Relaxed structures: In0.5Ga0.5Sb/In0.375Al0.375Ga0.25As0.5Sb0.5 on GaSb(001)

Each layer is strained to the substrate's lattice, and an alloy is one quasirandom cell.

Bulk In0.375Al0.375Ga0.25As0.5Sb0.5, strained in its (001) plane (6 Al, 8 As, 4 Ga, 6 In and 8 Sb atoms), relaxed in r2SCAN+rVV10:
32
Lattice="8.6394 0 0 0 8.6394 0 0 0 11.9586" pbc="T T T"
Al 0.096 4.322 0.512
Al 4.248 4.455 0.644
In 0.152 8.634 0.638
Ga 4.142 8.525 0.75
Sb 6.52 4.363 1.985
Sb 6.408 8.595 2.107
Sb 2.14 4.339 2.233
As 2.205 8.597 2.305
Ga 2.188 2.059 3.642
In 6.435 2.199 3.724
Al 2.085 6.568 3.748
In 6.572 6.437 3.851
Sb 0.121 2.215 5.248
As 0.157 6.424 5.274
Sb 4.184 2.131 5.361
Sb 4.201 6.509 5.36
Al 0.199 4.431 6.733
Al 4.133 4.325 6.849
In 0.057 8.55 6.836
Ga 4.256 8.634 6.94
Sb 6.505 4.343 8.076
As 6.409 8.601 8.201
As 2.139 4.357 8.313
As 2.22 8.62 8.395
Ga 2.11 2.179 9.643
In 6.553 2.09 9.716
Al 2.169 6.476 9.719
In 6.435 6.53 9.812
As 0.145 2.218 11.126
As 0.13 6.417 11.119
As 4.157 6.508 11.225
Sb 4.201 2.14 11.251

A superlattice of the two layers (9 Al, 10 As, 18 Ga, 21 In and 38 Sb atoms), relaxed in r2SCAN:
96
Lattice="8.6394 0 0 0 8.6394 0 0 0 37.5039" pbc="T T T"
Ga 0.045 4.419 0.735
In 0.008 8.557 0.846
Ga 4.287 4.338 0.859
Ga 4.322 8.618 0.863
Sb 2.134 4.345 2.338
Sb 6.51 4.404 2.295
Sb 2.264 8.633 2.454
Sb 6.385 8.553 2.472
In 6.471 2.215 4.039
Ga 6.439 6.422 4.003
In 2.187 2.208 4.099
In 2.197 6.447 4.131
Sb 8.504 6.471 5.617
Sb 4.454 6.379 5.736
Sb 8.632 2.153 5.761
Sb 4.346 2.278 5.838
Ga 4.376 4.366 7.412
In 8.601 4.362 7.414
In 4.366 8.614 7.398
In 8.58 8.583 7.415
Sb 2.267 4.424 8.969
Sb 6.385 4.322 9.093
Sb 2.157 8.534 9.08
Sb 6.47 0.004 9.207
In 2.194 2.197 10.645
Ga 2.196 6.439 10.648
Ga 6.449 6.446 10.65
Ga 6.441 2.198 10.657
Sb 8.634 6.373 12.118
Sb 8.532 2.279 12.216
Sb 4.331 6.471 12.214
Sb 4.424 2.15 12.323
Ga 4.368 4.349 13.778
Ga 8.571 4.36 13.811
Ga 4.375 8.591 13.79
In 8.593 8.615 13.763
Sb 2.169 4.314 15.207
Sb 2.251 0.008 15.3
Sb 6.442 4.414 15.415
Sb 6.397 8.529 15.468
In 2.223 2.193 16.987
In 2.184 6.449 16.96
In 6.411 2.157 17.075
Ga 6.428 6.465 17.089
Sb 8.586 6.408 18.592
Sb 0.036 2.217 18.666
Sb 4.339 6.487 18.712
Sb 4.272 2.122 18.856
Al 0.034 4.329 20.215
Al 4.289 4.351 20.266
In 0.099 8.614 20.289
Ga 4.208 8.577 20.356
Sb 6.493 4.349 21.698
Sb 2.155 4.346 21.83
Sb 6.405 8.607 21.807
As 2.222 8.595 21.874
Ga 2.189 2.052 23.237
Al 2.106 6.577 23.344
In 6.439 2.195 23.422
In 6.554 6.44 23.52
Sb 0.149 2.216 24.879
As 0.175 6.425 24.874
Sb 4.159 2.131 24.992
Sb 4.182 6.513 24.998
Al 0.211 4.44 26.34
In 0.067 8.545 26.445
Al 4.122 4.326 26.467
Ga 4.249 8.638 26.561
Sb 6.508 4.343 27.671
As 6.412 8.602 27.801
As 2.136 4.363 27.923
As 2.219 8.62 28.005
Ga 2.109 2.18 29.232
In 6.552 2.091 29.313
Al 2.169 6.479 29.312
In 6.437 6.53 29.407
As 0.151 2.216 30.707
As 0.139 6.423 30.704
Sb 4.192 2.143 30.836
As 4.148 6.513 30.807
Al 0.109 4.322 32.029
Al 4.233 4.461 32.172
In 0.174 8.638 32.179
Ga 4.12 8.527 32.289
Sb 6.524 4.374 33.461
Sb 6.406 8.593 33.591
Sb 2.132 4.337 33.768
As 2.205 8.602 33.882
Ga 2.191 2.084 35.214
In 6.438 2.207 35.168
In 6.59 6.439 35.316
Al 2.076 6.544 35.298
Sb 0.066 2.218 36.759
As 0.118 6.429 36.795
Sb 4.245 6.477 36.839
Sb 4.249 2.158 36.869
